Relaxed point defects in Ag2CdSiSeS3 (Cm)

Each is one defect in a periodic cell, named by the atoms that it adds and removes. Nearby atoms may have rearranged, and its site needn't be the most stable one. Unless it was free, the lattice is the bulk crystal's, which may come from another functional.

One S vacancy (Ag12Cd6S17Se6Si6, charge +2), relaxed in r2SCAN:
47
Lattice="7.9565 -3.9381 -5.8395 -8.0529 3.9381 -5.8557 8.0047 7.8762 0.0081" pbc="T T T"
S 5.951 6.203 -10.158
Si 5.861 7.892 -8.863
Cd 5.89 4.042 -8.827
Cd 1.814 -0.635 -8.451
Si 1.827 4.53 -8.457
S 4.069 0.07 -7.591
S 0.062 3.941 -7.588
S 8.13 3.913 -7.603
S 4.112 7.827 -7.647
Se 11.604 3.937 -7.453
Se -0.348 7.858 -7.492
Se 7.579 0.055 -7.411
Se -4.469 3.82 -7.408
Se 3.616 3.88 -7.376
Se 7.603 8.011 -7.371
Ag 7.312 -2.283 -6.317
Ag -3.472 5.912 -6.295
Ag 4.166 -1.8 -5.877
Ag 8.042 5.801 -5.929
Ag -0.015 9.938 -5.862
Ag 12.055 1.893 -5.831
Ag 7.96 2.174 -5.807
Ag -0.212 5.806 -5.795
Ag 3.98 6.087 -5.803
Ag 4.005 9.536 -5.833
Ag 3.981 1.712 -5.731
Ag -0.032 2.227 -5.73
S 5.997 5.647 -4.384
S 10.025 6.237 -4.442
S 1.94 9.438 -4.373
S 1.942 1.753 -4.279
S 9.976 1.755 -4.298
S -2.104 2.277 -4.311
S 5.949 2.252 -4.312
S 1.889 6.056 -4.347
S 6.047 -2.167 -4.242
S -2.188 5.732 -4.237
Si 1.875 0.001 -3.074
Si 1.873 7.751 -3.06
Cd 5.854 7.861 -3.077
Cd 5.786 0.079 -3.001
Si -2.158 3.968 -3.021
Si 5.9 3.985 -3.049
Cd 9.926 4.139 -3.044
Cd 1.901 3.92 -2.933
S 8.134 7.7 -1.866
S 4.194 4.014 -1.756

One S vacancy (Ag12Cd6S17Se6Si6, charge -2), relaxed in r2SCAN:
47
Lattice="7.9565 -3.9381 -5.8395 -8.0529 3.9381 -5.8557 8.0047 7.8762 0.0081" pbc="T T T"
Ag 0.446 1.228 -11.239
Ag 2.93 2.121 -10.465
S 5.893 6.177 -10.145
Cd 1.805 -0.065 -9.286
Si 2.023 3.987 -9.098
Cd 5.858 3.951 -8.798
Si 5.889 7.891 -8.846
S 0.236 4.024 -7.762
S 4.016 -0.051 -7.657
S 8.145 3.877 -7.612
S 4.156 7.973 -7.597
Se 11.642 3.927 -7.485
Se -4.361 4.168 -7.496
Se 7.536 -0.153 -7.388
Se 3.651 4.121 -7.381
Se 7.685 7.844 -7.441
Se -0.41 7.904 -7.426
Ag 3.988 1.87 -5.99
Ag -0.064 2.234 -6.013
Ag 11.976 1.767 -5.925
Ag 8.005 1.995 -5.89
Ag -4.056 2.05 -5.942
Ag 8.009 5.722 -5.857
Ag -0.059 10.122 -5.904
Ag 4.133 -1.78 -5.824
Ag -0.228 5.694 -5.843
Ag 3.93 6.181 -5.748
S 1.934 1.733 -4.428
S -2.06 2.297 -4.377
S 5.939 2.272 -4.357
S 10.02 6.208 -4.358
S 1.936 9.317 -4.441
S 6.113 -2.239 -4.335
S 9.996 1.942 -4.345
S -2.318 5.675 -4.327
S 5.965 5.666 -4.301
S 1.847 5.954 -4.294
Si 1.944 0.056 -3.101
Si 1.887 7.718 -3.074
Cd 5.927 7.942 -3.065
Cd 5.964 0.024 -3.011
Si 5.845 3.943 -3.013
Si -2.18 3.968 -3.015
Cd 9.912 4.049 -2.964
Cd 1.898 3.798 -2.886
S 0.195 0.092 -1.874
S 4.187 3.8 -1.698

One S vacancy (Ag12Cd6S17Se6Si6, charge -1, atomic moments summing to 0.6 μB), relaxed in r2SCAN:
47
Lattice="7.9565 -3.9381 -5.8395 -8.0529 3.9381 -5.8557 8.0047 7.8762 0.0081" pbc="T T T"
Ag 0.447 1.314 -11.218
Ag 2.965 2.143 -10.438
S 5.896 6.182 -10.178
Cd 1.801 -0.058 -9.184
Si 1.96 3.945 -9.015
Si 5.888 7.891 -8.877
Cd 5.884 3.951 -8.838
S 4.014 -0.044 -7.672
S 0.2 3.983 -7.728
S 8.142 3.908 -7.613
S 4.162 7.952 -7.62
Se 11.632 3.92 -7.474
Se -4.368 4.182 -7.451
Se -0.39 7.916 -7.451
Se 7.689 7.855 -7.465
Se 7.536 -0.141 -7.414
Se 3.656 4.065 -7.413
Ag 3.97 1.838 -5.962
Ag -4.029 2.036 -5.978
Ag -0.044 2.203 -5.964
Ag 11.972 1.734 -5.936
Ag 7.993 2.003 -5.917
Ag -0.223 5.745 -5.855
Ag -0.041 10.144 -5.908
Ag 4.116 -1.79 -5.838
Ag 8.02 5.741 -5.842
Ag 3.92 6.169 -5.78
S 1.937 1.719 -4.398
S 9.982 1.815 -4.356
S -2.067 2.272 -4.379
S 5.949 2.268 -4.37
S -2.321 5.664 -4.356
S 1.954 9.394 -4.437
S 6.112 -2.219 -4.343
S 5.959 5.673 -4.319
S 1.845 6.016 -4.308
S 10.028 6.194 -4.322
Si 1.942 0.044 -3.062
Si 1.885 7.768 -3.073
Cd 5.929 0.041 -3.016
Si 5.853 3.945 -3.031
Si -2.177 3.955 -3.037
Cd 9.925 3.981 -2.991
Cd 5.925 7.93 -3.043
Cd 1.904 3.835 -2.913
S 0.197 0.119 -1.822
S 4.194 3.792 -1.722

One Se vacancy (Ag12Cd6S18Se5Si6, charge +2), relaxed in r2SCAN:
47
Lattice="7.9565 -3.9381 -5.8395 -8.0529 3.9381 -5.8557 8.0047 7.8762 0.0081" pbc="T T T"
S 1.812 2.22 -10.205
S 5.854 6.137 -10.222
Si 5.32 7.874 -9.265
Cd 2.446 0.013 -9.23
Si 1.799 3.905 -8.862
Cd 5.784 3.873 -8.819
S 0.044 3.749 -7.648
S 8.052 4.15 -7.648
S 4.133 7.868 -7.587
S 4.255 0.022 -7.535
Se 7.716 0.082 -7.422
Se 3.565 3.923 -7.421
Se 11.583 3.929 -7.42
Se -4.413 3.956 -7.401
Se -0.447 7.825 -7.362
Ag 7.962 -2.094 -5.972
Ag 3.975 -1.829 -5.876
Ag 11.842 1.739 -5.857
Ag 7.992 2.311 -5.922
Ag -0.046 5.575 -5.924
Ag -0.056 10.003 -5.934
Ag 4.064 1.85 -5.817
Ag 3.881 6.002 -5.805
Ag -4.035 6.064 -5.797
Ag 3.936 9.769 -5.819
Ag 0.08 2.52 -5.533
Ag 8.066 5.334 -5.498
S 1.868 9.615 -4.355
S 5.991 -2.202 -4.319
S 2.031 1.678 -4.313
S 9.882 1.695 -4.27
S -2.06 2.221 -4.297
S 6.012 2.245 -4.305
S -2.03 5.634 -4.32
S 5.904 5.652 -4.307
S 10.033 6.133 -4.255
S 1.861 6.223 -4.319
Si 1.88 -0.008 -3.009
Cd 5.829 0.084 -2.966
Si -2.013 3.943 -3.004
Si 5.872 3.94 -3.004
Cd 1.956 3.958 -3.046
Si 1.858 7.919 -3.019
Cd 5.869 7.865 -2.994
Cd 9.794 3.909 -2.932
S 0.131 -0.005 -1.804
S 4.154 3.898 -1.753

One Se vacancy (Ag12Cd6S18Se5Si6, charge -2), relaxed in r2SCAN:
47
Lattice="7.9565 -3.9381 -5.8395 -8.0529 3.9381 -5.8557 8.0047 7.8762 0.0081" pbc="T T T"
S 5.69 6.109 -10.375
S 1.801 2.05 -9.971
Si 6.059 7.899 -9.152
Cd 5.852 4.015 -8.87
Si 1.774 3.825 -8.818
Cd 2.121 7.787 -8.74
Cd 0.562 0.054 -8.255
S 4.067 0.036 -7.895
S 4.415 7.915 -7.621
Se 7.7 0.033 -7.474
S 0.088 3.7 -7.491
Se 11.627 3.97 -7.481
S 8.109 4.165 -7.55
Se -0.276 7.857 -7.497
Se 3.6 3.933 -7.403
Se -4.294 3.912 -7.342
Ag 3.741 -1.564 -6.036
Ag 3.97 1.601 -5.951
Ag 11.684 1.786 -5.959
Ag 7.9 2.225 -5.959
Ag -0.037 5.69 -5.959
Ag 8.211 6.471 -5.981
Ag 0.154 1.371 -5.904
Ag 4.012 6.135 -5.857
Ag 7.964 -2.063 -5.801
Ag -0.064 9.948 -5.808
Ag -4.145 6.012 -5.681
Ag 3.929 9.628 -5.708
S 5.747 -2.148 -4.558
S -1.897 2.232 -4.394
S 6.054 5.628 -4.356
S 5.951 2.187 -4.321
S -1.983 5.701 -4.336
S 1.925 6.253 -4.326
S 9.817 1.631 -4.231
S 2.089 1.705 -4.194
S 1.882 9.767 -4.194
S 10.009 6.122 -4.147
Si -2.068 3.946 -3.075
Si 5.965 3.921 -3.057
Cd 5.981 7.886 -3.05
Cd 5.947 -0.086 -3.025
Cd 2.005 4.011 -3.011
Si 1.846 7.997 -3.046
Si 1.979 -0.011 -2.923
S 4.255 3.856 -1.759
S 0.217 0.013 -1.706

One Se vacancy (Ag12Cd6S18Se5Si6, charge +1, atomic moments summing to 0.6 μB), relaxed in r2SCAN:
47
Lattice="7.9565 -3.9381 -5.8395 -8.0529 3.9381 -5.8557 8.0047 7.8762 0.0081" pbc="T T T"
S 1.845 2.201 -10.173
S 5.956 6.161 -10.176
Si 4.889 7.92 -9.581
Cd 2.465 0.002 -9.182
Cd 5.753 3.97 -8.858
Si 1.798 3.904 -8.849
S 8.047 4.118 -7.651
S 0.04 3.795 -7.637
S 4.1 7.879 -7.588
S 4.269 -0.126 -7.48
Se 7.729 0.08 -7.422
Se 3.562 3.9 -7.401
Se 11.571 3.886 -7.431
Se -4.437 3.98 -7.391
Se -0.444 7.839 -7.391
Ag 7.977 -2.107 -5.962
Ag -0.054 10.037 -5.959
Ag 4.067 1.777 -5.874
Ag 7.975 2.303 -5.9
Ag -0.092 5.61 -5.897
Ag 3.889 6.044 -5.85
Ag -4.021 6.112 -5.818
Ag 3.935 9.728 -5.848
Ag 4.157 -2.044 -5.707
Ag 11.977 1.718 -5.744
Ag 0.093 2.557 -5.531
Ag 8.069 5.328 -5.512
S 1.871 9.625 -4.352
S 2.048 1.717 -4.316
S 9.879 1.67 -4.279
S -2.058 2.236 -4.309
S 5.979 2.237 -4.302
S -2.068 5.643 -4.265
S 5.899 5.645 -4.324
S 1.856 6.24 -4.345
S 10.017 6.184 -4.287
S 6.181 -2.203 -4.176
Cd 1.958 3.996 -3.059
Si 1.873 0.019 -3.025
Cd 5.796 0.04 -2.998
Si -2.021 3.929 -2.979
Si 5.864 3.942 -3.012
Si 1.85 7.926 -3.028
Cd 5.841 7.868 -3.02
Cd 9.846 3.917 -2.907
S 0.114 0.021 -1.833
S 4.146 3.945 -1.76

One Se vacancy (Ag12Cd6S18Se5Si6, charge -1, atomic moments summing to 0.6 μB), relaxed in r2SCAN:
47
Lattice="7.9565 -3.9381 -5.8395 -8.0529 3.9381 -5.8557 8.0047 7.8762 0.0081" pbc="T T T"
S 5.752 6.131 -10.277
S 1.83 2.045 -9.975
Si 5.959 7.889 -9.02
Si 9.8 4.062 -8.854
Si 1.787 3.821 -8.809
Cd 5.84 3.964 -8.836
Cd 2.022 7.817 -8.783
Cd 0.674 0.035 -8.415
S 4.088 0.006 -7.838
S 4.317 7.938 -7.581
Se 7.707 0.013 -7.473
S 0.087 3.706 -7.487
S 8.098 4.166 -7.523
Se -0.311 7.879 -7.462
Se -4.346 3.923 -7.401
Se 3.596 3.935 -7.382
Se 11.618 3.946 -7.442
Ag 0.141 1.444 -6.054
Ag 8.195 6.418 -6.102
Ag 3.85 -1.63 -5.99
Ag 7.937 2.196 -5.958
Ag 4.053 1.631 -5.938
Ag 11.757 1.748 -5.908
Ag -0.035 5.695 -5.949
Ag 7.996 -2.092 -5.812
Ag 4.003 6.125 -5.823
Ag -0.036 9.998 -5.796
Ag -4.116 5.998 -5.71
Ag 3.931 9.719 -5.681
S 5.833 -2.184 -4.453
S -1.899 2.212 -4.394
S 6.05 5.649 -4.36
S 2.027 1.69 -4.299
S 5.981 2.203 -4.317
S -1.99 5.678 -4.327
S 1.907 6.279 -4.314
S 9.842 1.62 -4.23
S 9.965 6.139 -4.246
S 1.887 9.788 -4.157
Si -2.068 3.923 -3.063
Si 5.954 3.943 -3.057
Cd 1.984 3.987 -3.056
Si 1.931 -0.004 -2.989
Cd 5.937 -0.038 -3
Cd 5.931 7.886 -3.027
S 4.228 3.865 -1.78
S 0.194 0.009 -1.743

One Ag vacancy (Ag11Cd6S18Se6Si6, charge -1), relaxed in r2SCAN:
47
Lattice="7.9565 -3.9381 -5.8395 -8.0529 3.9381 -5.8557 8.0047 7.8762 0.0081" pbc="T T T"
S 1.723 2.282 -10.236
S 5.888 6.163 -10.155
Cd 1.812 0.088 -8.915
Si 1.844 3.915 -8.897
Si 5.832 7.914 -8.899
Cd 5.876 3.949 -8.838
S 4.075 -0.01 -7.645
S 8.135 3.903 -7.574
S 0.136 3.962 -7.599
S 4.113 7.877 -7.612
Se -4.348 3.954 -7.493
Se 7.557 -0.224 -7.376
Se 3.622 3.94 -7.432
Se 11.65 3.963 -7.443
Se -0.398 7.901 -7.428
Se 7.602 7.863 -7.429
Ag 4.009 1.776 -5.856
Ag 11.963 1.809 -5.86
Ag 7.983 1.945 -5.944
Ag -0.037 2.128 -5.853
Ag 3.915 9.719 -5.865
Ag -0.061 10.107 -5.917
Ag 4.073 -1.787 -5.811
Ag 7.968 5.748 -5.837
Ag -0.036 5.759 -5.836
Ag -4.144 6.049 -5.795
Ag 3.961 6.071 -5.827
S 6.091 -2.268 -4.383
S 1.959 1.705 -4.343
S 9.94 1.726 -4.298
S -2.096 2.242 -4.35
S 5.981 2.217 -4.311
S -2.081 5.653 -4.311
S 5.942 5.659 -4.288
S 1.932 6.148 -4.276
S 9.969 6.171 -4.321
S 1.892 9.593 -4.311
Cd 5.954 -0.082 -3.056
Si 1.867 0.005 -3.025
Si -2.112 3.934 -3.018
Si 5.878 3.926 -3.023
Cd 9.901 3.951 -2.997
Si 1.891 7.884 -3.018
Cd 6.002 7.914 -2.959
Cd 1.825 3.898 -2.948
S 4.148 3.909 -1.769
S 0.221 0.162 -1.712

One Cd vacancy (Ag12Cd5S18Se6Si6, charge -2), relaxed in r2SCAN:
47
Lattice="7.9565 -3.9381 -5.8395 -8.0529 3.9381 -5.8557 8.0047 7.8762 0.0081" pbc="T T T"
S 5.834 6.163 -10.15
S 1.892 2.198 -10.044
Si 1.83 3.936 -8.912
Cd 5.869 3.938 -8.83
Si 5.865 7.886 -8.836
S 4.023 -0.002 -7.792
Se 7.78 7.889 -7.703
S 8.132 3.907 -7.587
S 0.115 3.978 -7.61
S 4.119 7.927 -7.581
Se 7.643 -0.067 -7.417
Se -4.386 3.94 -7.441
Se 11.623 3.918 -7.43
Se 3.609 3.958 -7.431
Se -0.393 7.932 -7.428
Ag 3.952 -1.682 -5.957
Ag 3.976 1.683 -5.96
Ag -0.071 1.965 -5.988
Ag 7.91 5.938 -5.984
Ag 11.937 1.797 -5.854
Ag 7.949 2.073 -5.856
Ag -0.004 5.782 -5.859
Ag 3.98 6.081 -5.859
Ag 8.023 -2.162 -5.716
Ag -4.109 6.071 -5.744
Ag 3.911 9.68 -5.732
Ag 0.028 10.043 -5.73
S 5.854 -2.235 -4.34
S 1.94 1.692 -4.349
S 9.924 1.774 -4.282
S -1.997 2.239 -4.334
S 5.907 2.229 -4.319
S -2.017 5.648 -4.312
S 5.962 5.658 -4.309
S 1.96 6.109 -4.289
S 9.913 6.182 -4.337
S 1.942 9.62 -4.198
Si 1.883 7.884 -3.063
Si 1.886 0.001 -3.033
Cd 5.919 -0.031 -3.003
Si -2.136 3.935 -2.996
Cd 1.916 3.887 -2.997
Si 5.891 3.939 -3.027
Cd 9.922 3.991 -2.976
Cd 5.911 7.911 -2.99
S 4.18 3.893 -1.751
S 0.176 -0.001 -1.743

One Cd vacancy (Ag12Cd5S18Se6Si6, charge -1, atomic moments summing to 0.8 μB), relaxed in r2SCAN:
47
Lattice="7.9565 -3.9381 -5.8395 -8.0529 3.9381 -5.8557 8.0047 7.8762 0.0081" pbc="T T T"
S 5.838 6.16 -10.142
S 1.899 2.182 -10.042
Si 1.843 3.924 -8.92
Cd 5.882 3.937 -8.817
Si 5.852 7.89 -8.849
S 4.032 -0.012 -7.809
Se 7.785 7.902 -7.713
S 8.146 3.92 -7.566
S 0.134 3.954 -7.601
S 4.12 7.915 -7.572
Se 7.651 -0.064 -7.416
Se -4.383 3.936 -7.429
Se 3.615 3.941 -7.414
Se 11.624 3.936 -7.421
Se -0.392 7.928 -7.416
Ag 3.908 -1.662 -5.975
Ag 3.958 1.651 -5.988
Ag -0.057 1.968 -5.989
Ag 7.914 5.952 -6.006
Ag 11.922 1.799 -5.854
Ag 7.94 2.07 -5.86
Ag -0.027 5.774 -5.87
Ag 3.967 6.085 -5.858
Ag -4.12 6.08 -5.755
Ag 8.013 -2.159 -5.713
Ag 3.881 9.668 -5.739
Ag 0.013 10.05 -5.736
S 5.844 -2.23 -4.344
S 1.952 1.697 -4.345
S 9.925 1.772 -4.273
S -2.005 2.228 -4.345
S 5.901 2.224 -4.32
S -2.023 5.652 -4.307
S 5.968 5.661 -4.313
S 1.949 6.111 -4.283
S 9.91 6.18 -4.331
S 1.932 9.637 -4.191
Si 1.885 7.895 -3.071
Si 1.895 0.003 -3.03
Cd 5.922 -0.024 -2.996
Si -2.112 3.926 -3.015
Cd 1.937 3.889 -2.988
Si 5.902 3.94 -3.034
Cd 9.919 3.993 -2.967
Cd 5.926 7.903 -2.986
S 0.188 0.008 -1.734
S 4.198 3.907 -1.737

One Si vacancy (Ag12Cd6S18Se6Si5, charge -4), relaxed in r2SCAN:
47
Lattice="7.9565 -3.9381 -5.8395 -8.0529 3.9381 -5.8557 8.0047 7.8762 0.0081" pbc="T T T"
S 5.857 6.159 -10.188
S 1.944 2.202 -10.09
Cd 5.88 3.81 -8.995
Si 5.833 7.886 -8.936
Si 1.886 3.909 -8.829
Cd 2.039 -0.048 -8.658
S 4.097 7.858 -7.684
S 4.187 -0.002 -7.588
Se 7.411 0.009 -7.575
S 0.137 3.947 -7.6
S 8.133 3.89 -7.582
Se -0.4 7.852 -7.469
Se 7.613 7.88 -7.523
Se -4.402 3.91 -7.416
Se 3.655 3.912 -7.397
Se 11.638 3.986 -7.432
Ag 8.146 -1.706 -5.877
Ag 8.114 1.772 -5.902
Ag 11.936 1.827 -5.93
Ag 7.951 5.773 -5.925
Ag 3.939 6.07 -5.867
Ag -3.91 6.173 -5.881
Ag -0.031 9.968 -5.855
Ag 3.87 -1.591 -5.79
Ag 3.835 1.551 -5.774
Ag -0.16 2.11 -5.828
Ag -0.13 5.713 -5.761
Ag 4.076 9.553 -5.816
S 5.946 -2.226 -4.362
S -2.092 2.204 -4.355
S 5.961 2.224 -4.359
S -2.108 5.666 -4.358
S 10.001 1.705 -4.255
S 5.955 5.65 -4.326
S 1.961 6.166 -4.294
S 9.857 6.177 -4.253
S 1.921 9.578 -4.307
S 1.889 1.733 -4.22
Si 5.889 3.921 -3.081
Cd 5.941 8.002 -3.132
Si 1.839 0.024 -2.96
Cd 5.902 -0.002 -3.003
Cd 9.88 3.944 -3.005
Si 1.887 7.876 -3.014
Cd 1.724 3.975 -2.79
S 4.149 3.952 -1.86
S 0.15 0.038 -1.673

One Si vacancy (Ag12Cd6S18Se6Si5, charge -3, atomic moments summing to 0.7 μB), relaxed in r2SCAN:
47
Lattice="7.9565 -3.9381 -5.8395 -8.0529 3.9381 -5.8557 8.0047 7.8762 0.0081" pbc="T T T"
S 5.874 6.163 -10.182
S 1.962 2.216 -10.12
Cd 5.887 3.833 -8.978
Si 5.84 7.887 -8.927
Si 1.896 3.917 -8.834
Cd 2.025 -0.022 -8.687
S 4.105 7.859 -7.671
S 4.208 -0.037 -7.631
Se 7.429 -0.013 -7.587
S 0.148 3.945 -7.606
S 8.131 3.879 -7.568
Se -0.407 7.853 -7.461
Se 7.622 7.89 -7.505
Se -4.4 3.917 -7.414
Se 3.661 3.886 -7.391
Se 11.632 4.008 -7.428
Ag 8.12 -1.732 -5.863
Ag 8.109 1.747 -5.902
Ag 11.96 1.842 -5.926
Ag 7.943 5.768 -5.921
Ag -3.879 6.147 -5.851
Ag 3.943 6.064 -5.869
Ag -0.024 9.991 -5.871
Ag 3.869 -1.596 -5.807
Ag 3.811 1.506 -5.82
Ag -0.185 2.125 -5.825
Ag -0.165 5.705 -5.757
Ag 4.069 9.556 -5.802
S 5.94 -2.221 -4.354
S 5.941 2.22 -4.372
S 10.003 1.709 -4.263
S -2.095 2.207 -4.341
S -2.099 5.64 -4.292
S 5.946 5.648 -4.321
S 1.944 6.18 -4.306
S 9.856 6.183 -4.251
S 1.918 9.593 -4.307
S 1.886 1.74 -4.243
Si 5.88 3.915 -3.08
Cd 5.933 7.987 -3.127
Si 1.844 0.033 -2.967
Cd 5.904 0.005 -2.998
Cd 9.882 3.946 -2.993
Si 1.874 7.888 -3.014
Cd 1.75 3.989 -2.825
S 4.151 3.944 -1.832
S 0.148 0.064 -1.681

One interstitial S atom (Ag12Cd6S19Se6Si6, charge -2), loosely relaxed in r2SCAN:
49
Lattice="7.9565 -3.9381 -5.8395 -8.0529 3.9381 -5.8557 8.0047 7.8762 0.0081" pbc="T T T"
S 1.87 2.192 -10.164
S 5.895 6.381 -10.087
Cd 6.024 3.868 -9.052
Si 1.855 3.962 -8.959
Si 5.749 8.026 -8.807
Cd 1.782 0.139 -8.597
S 0.141 4.106 -7.671
Se 3.711 3.932 -7.635
S 3.962 8.02 -7.633
S 4.113 -0.051 -7.459
Se -4.457 3.96 -7.42
S 8.051 3.961 -7.426
Se 7.55 -0.168 -7.287
Se 11.437 3.9 -7.309
Se 7.484 8.021 -7.287
Ag 3.604 6.077 -6.088
Ag 12.252 1.787 -6.001
Ag 4.164 -2.015 -5.852
Ag 3.693 1.924 -5.936
Ag 7.964 -2.42 -5.833
Ag 7.985 2.033 -5.829
Ag -0.121 2.392 -5.829
Ag 7.918 5.845 -5.762
Ag 4.065 9.727 -5.793
Ag -3.911 6.047 -5.723
Ag 0.539 5.38 -5.568
Ag 0.305 10.35 -5.506
S 0.027 7.827 -4.901
S 5.784 2.187 -4.551
S 10.06 1.652 -4.459
S 5.738 5.633 -4.528
S 10.006 6.212 -4.413
S 1.824 1.687 -4.27
S -2 5.328 -4.284
S 6.004 -2.05 -4.188
S -2.019 1.982 -4.15
S 2.283 9.804 -3.98
S 2.375 5.978 -3.903
Si 5.824 3.906 -3.269
Si 1.466 7.885 -3.274
Cd 9.84 3.922 -3.216
Si 1.831 -0.065 -3.032
Cd 5.842 0.199 -2.968
Si -2.178 3.737 -2.936
Cd 5.655 7.609 -2.85
Cd 1.853 3.77 -2.769
Se 7.586 3.901 -1.961
S 4.237 3.781 -1.782
S 8.092 7.652 -1.802

One interstitial S atom (Ag12Cd6S19Se6Si6, charge -1, atomic moments summing to 0.8 μB), relaxed in r2SCAN:
49
Lattice="7.9565 -3.9381 -5.8395 -8.0529 3.9381 -5.8557 8.0047 7.8762 0.0081" pbc="T T T"
S 1.852 2.224 -10.172
S 5.83 6.326 -10.143
Cd 6.025 3.923 -8.922
Si 1.86 3.96 -8.927
Si 5.77 7.978 -8.845
Cd 1.851 0.17 -8.636
Se 3.69 3.924 -7.572
S 0.134 4.018 -7.649
S 4.025 7.983 -7.608
S 4.146 -0.053 -7.477
Se 11.482 3.886 -7.463
Se -4.424 3.948 -7.427
S 8.118 3.93 -7.396
Se 7.53 7.933 -7.365
Se 7.59 -0.107 -7.33
Ag 12.057 1.813 -5.963
Ag 3.827 6.068 -6.022
Ag 3.731 1.888 -5.909
Ag -0.103 2.252 -5.879
Ag 12.045 5.863 -5.869
Ag 7.933 -2.324 -5.843
Ag 7.954 2.033 -5.782
Ag 7.947 5.813 -5.766
Ag -3.982 6.024 -5.752
Ag 4.063 9.723 -5.8
Ag 0.234 5.584 -5.711
Ag 0.211 10.233 -5.601
S 0.097 7.888 -4.791
S 5.792 2.182 -4.482
S 10.011 1.69 -4.382
S 5.813 5.627 -4.446
S 9.985 6.166 -4.352
S 1.834 1.663 -4.284
S -2.049 5.442 -4.279
S 5.955 -2.11 -4.249
S -2.001 2.071 -4.2
S 2.216 5.909 -4.091
S 2.231 9.828 -4.071
Si 5.82 3.891 -3.2
Si 1.613 7.864 -3.187
Cd 9.859 3.924 -3.083
Si 1.863 -0.063 -3.023
Cd 5.87 0.118 -2.989
Si -2.139 3.805 -2.956
Cd 5.768 7.702 -2.924
Cd 1.903 3.75 -2.802
Se 7.577 3.894 -1.846
S 8.123 7.723 -1.773
S 4.222 3.818 -1.75

One interstitial Se atom (Ag12Cd6S18Se7Si6, charge -2), relaxed in r2SCAN:
49
Lattice="7.9565 -3.9381 -5.8395 -8.0529 3.9381 -5.8557 8.0047 7.8762 0.0081" pbc="T T T"
S 2.053 2.223 -10.369
S 5.987 6.136 -10.131
S 5.367 1.982 -9.646
Si 1.874 3.948 -9.111
Cd 2.018 7.638 -8.914
Si 5.902 7.904 -8.928
Cd 2.238 0.196 -8.791
Si 9.917 4.099 -8.75
Cd 5.942 4.156 -8.483
S 0.18 3.994 -7.982
Se -0.363 7.792 -7.657
Se -0.229 0.205 -7.636
S 4.226 7.822 -7.609
Se -4.166 3.882 -7.452
S 4.324 0.053 -7.432
Se 3.492 4.131 -7.431
S 8.235 4.167 -7.399
Se 7.719 -0.028 -7.307
Se 11.62 3.793 -7.258
Ag -3.762 6.206 -6.057
Ag 3.791 -1.806 -5.945
Ag 12.273 1.481 -5.933
Ag 3.668 1.946 -5.937
Ag 8.014 2.169 -5.883
Ag 4.098 9.646 -5.856
Ag 8 -2.178 -5.796
Ag 8.019 6.201 -5.799
Ag 0.075 9.654 -5.781
Ag 3.769 6.148 -5.653
Ag -0.871 6.471 -5.549
Ag -0.652 1.339 -5.375
Se -0.378 3.935 -5.069
S 10.134 1.686 -4.576
S 5.872 -2.293 -4.45
S 5.87 2.25 -4.54
S 5.943 5.682 -4.389
S 1.742 6.46 -4.271
S 1.855 1.456 -4.247
S 9.974 5.992 -4.183
S 2.006 9.759 -4.182
S -2.535 1.916 -3.771
Cd 1.684 3.968 -3.309
Cd 6.011 -0.009 -3.224
Si -1.815 3.928 -3.181
Si 5.865 3.899 -3.212
Si 2.021 -0.158 -2.925
Cd 6.053 7.599 -2.666
S 4.082 3.918 -2.069
S 8.358 7.691 -1.559

One interstitial Se atom (Ag12Cd6S18Se7Si6, charge -1, atomic moments summing to 0.7 μB), relaxed in r2SCAN:
49
Lattice="7.9565 -3.9381 -5.8395 -8.0529 3.9381 -5.8557 8.0047 7.8762 0.0081" pbc="T T T"
S 2.061 2.26 -10.366
S 5.974 6.168 -10.132
S 5.546 2.057 -9.738
Si 1.868 3.962 -9.077
Cd 2.062 0.17 -8.908
Si 5.866 7.929 -8.925
Si 9.852 4.054 -8.749
Cd 5.846 4.229 -8.462
S 0.182 4.002 -7.922
Se -0.351 7.826 -7.655
S 4.224 0.007 -7.638
Se -0.276 0.202 -7.603
S 4.187 7.853 -7.617
Se -4.211 3.88 -7.404
Se 3.463 4.071 -7.378
S 8.167 4.116 -7.423
Se 7.625 -0.027 -7.311
Se 11.55 3.852 -7.237
Ag 3.853 1.825 -5.979
Ag -3.733 6.189 -6.03
Ag 3.875 -1.73 -5.93
Ag 12.269 1.543 -5.947
Ag 8.053 2.152 -5.858
Ag 0.02 9.752 -5.854
Ag 8.025 -2.169 -5.791
Ag 8.029 6.152 -5.827
Ag 3.959 9.625 -5.809
Ag 3.837 6.158 -5.708
Ag -0.567 6.45 -5.512
Ag -0.37 1.297 -5.249
Se -0.52 3.887 -5.053
S 10.146 1.699 -4.539
S 5.911 2.213 -4.494
S 5.895 -2.253 -4.431
S 5.955 5.651 -4.391
S 1.995 1.531 -4.255
S 1.808 6.366 -4.263
S 9.988 6.067 -4.227
S 1.928 9.687 -4.215
S -2.411 1.82 -3.905
Si -1.923 3.914 -3.16
Cd 1.651 3.946 -3.214
Si 5.859 3.882 -3.193
Cd 5.992 -0.012 -3.132
Cd 10.047 3.769 -3.093
Si 2.012 -0.117 -2.923
Cd 5.931 7.527 -2.645
S 4.097 3.915 -2.022
S 0.299 -0.11 -1.636
